Relaxed structures: NiAs on InGaP2(110)

The contact is strained to fit the semiconductor's face, in one or more orientations, and the learned potential PET-MAD chose the terminations. DFT then relaxed each cell, with the semiconductor's middle held.

A periodic cell with two interfaces (As34Ga18In21Ni40P39), relaxed in r2SCAN:
152
Lattice="4.002 5.7136 0 -8.0041 5.7136 0 -2.0212 4.2711 40.4887" pbc="T T T"
In -2.001 2.857 0
In 2.001 2.857 0
P -4.002 4.406 0
P 0 4.406 0
In -2.001 8.57 0
P -4.002 10.119 0
Ga -4.002 5.714 2.001
Ga 0 5.714 2.001
P -6.003 7.021 2.001
P -2.001 7.021 2.001
P 2.001 7.021 2.001
Ga -4.002 11.427 2.001
In -2.001 2.857 4.002
P -4.002 4.406 4.002
P 0 4.406 4.002
In -6.003 8.57 4.002
In -2.001 8.57 4.002
P -4.002 10.119 4.002
Ga -4.002 5.714 6.003
Ga 0 5.714 6.003
P -6.003 7.021 6.003
P -2.001 7.021 6.003
P 2.001 7.021 6.003
Ga -4.002 11.427 6.003
P -4.015 4.335 7.935
P -0.009 4.315 7.894
In -2.067 8.608 7.949
In -5.948 8.603 7.996
In -2.021 2.776 8.1
P -4.002 10.225 8.124
P -2.004 6.828 9.739
Ga 0.062 5.61 9.824
Ga -4.073 5.675 9.857
P -5.945 7.134 10.038
P 1.944 7.007 10.214
Ga -3.922 11.507 10.264
In -2.127 8.272 11.713
As 0.148 4.13 11.862
P -4.476 4.52 11.873
In 0.938 7.735 12.534
In -5.591 7.933 12.49
P -3.562 10.752 12.645
P -1.586 5.186 12.94
Ni -5.561 5.506 13.563
Ni -3.401 4.311 13.833
Ni -3.428 8.731 13.768
Ni -1.174 3.184 13.948
Ni 0.425 5.454 13.89
Ni -7.564 6.859 14.029
Ni -1.453 7.108 13.979
Ni -5.271 10.252 13.984
As -3.58 6.537 14.841
As 2.335 6.63 14.861
As -7.113 9.069 14.957
As -1.405 9.244 14.981
As -2.447 3.64 15.919
As -6.318 6.297 15.896
As -0.401 6.378 15.949
As -4.333 9.261 15.939
Ni -0.363 4.215 16.943
Ni -4.406 11.433 16.892
Ni -4.388 7.091 17.03
Ni -2.377 5.716 17.103
Ni 1.606 7.18 17.059
Ni -6.344 8.523 17.124
Ni -0.414 8.519 17.055
Ni -2.372 9.961 17.114
As -8.366 7.818 18.108
As -6.386 10.707 18.094
As -4.363 4.953 18.167
As -2.415 7.831 18.177
As -1.323 4.924 19.107
As 0.607 7.835 19.142
As -3.41 10.706 19.109
As -5.335 7.792 19.153
Ni -1.354 2.815 20.225
Ni -3.361 4.252 20.235
Ni 0.626 5.67 20.234
Ni -7.367 7.1 20.206
Ni -1.387 7.103 20.226
Ni -5.375 9.968 20.185
Ni -5.377 5.672 20.274
Ni -3.384 8.549 20.306
As -3.334 6.355 21.348
As -7.329 9.218 21.334
As -5.384 12.11 21.326
As -1.414 9.283 21.372
As -2.348 3.519 22.31
As -0.407 6.384 22.309
As -6.378 6.381 22.363
As -4.39 9.284 22.373
Ni -0.375 4.273 23.369
Ni -4.347 7.086 23.355
Ni 1.589 7.082 23.417
Ni -0.371 8.529 23.357
Ni -4.399 11.455 23.425
Ni -2.381 5.651 23.468
Ni -6.372 8.502 23.506
Ni -2.406 10.002 23.595
As -2.339 7.831 24.542
As -6.409 10.654 24.528
As -4.32 4.863 24.584
As -8.439 7.913 24.56
As -5.122 7.64 25.512
As 0.586 7.813 25.493
As -3.674 10.912 25.626
As -1.587 5.104 25.654
Ni 0.542 5.675 26.491
Ni -3.28 8.817 26.505
Ni -1.568 11.138 26.45
Ni -1.405 2.878 26.634
Ni -7.173 7.467 26.551
Ni -5.587 9.735 26.589
Ni -1.435 7.299 26.716
Ni 0.432 9.789 26.915
P -7.605 9.477 27.557
P -1.57 9.318 27.839
In -5.059 12.013 27.95
In -3.601 6.5 27.997
As -5.836 8.41 28.603
P 1.524 8.799 28.599
In -0.126 6.833 28.765
Ga -1.929 10.065 30.223
P -4.067 11.279 30.276
P -3.95 5.69 30.447
Ga -2.078 4.233 30.625
Ga -5.949 9.878 30.655
P -8.013 11.102 30.74
P -2.014 8.783 32.364
In -4.035 12.76 32.389
In -3.96 7.16 32.491
In -0.078 7.165 32.537
P -6.025 8.587 32.59
P 1.976 8.609 32.55
Ga -2.021 4.271 34.486
P -4.022 5.579 34.486
Ga -6.023 9.985 34.486
Ga -2.021 9.985 34.486
P -8.024 11.292 34.486
P -4.022 11.292 34.486
In -4.022 7.128 36.487
In -0.02 7.128 36.487
P -6.023 8.677 36.487
P -2.021 8.677 36.487
In -4.022 12.841 36.487
P -6.023 14.391 36.487
Ga -2.021 4.271 38.488
P -4.022 5.579 38.488
Ga -6.023 9.985 38.488
Ga -2.021 9.985 38.488
P -8.024 11.292 38.488
P -4.022 11.292 38.488
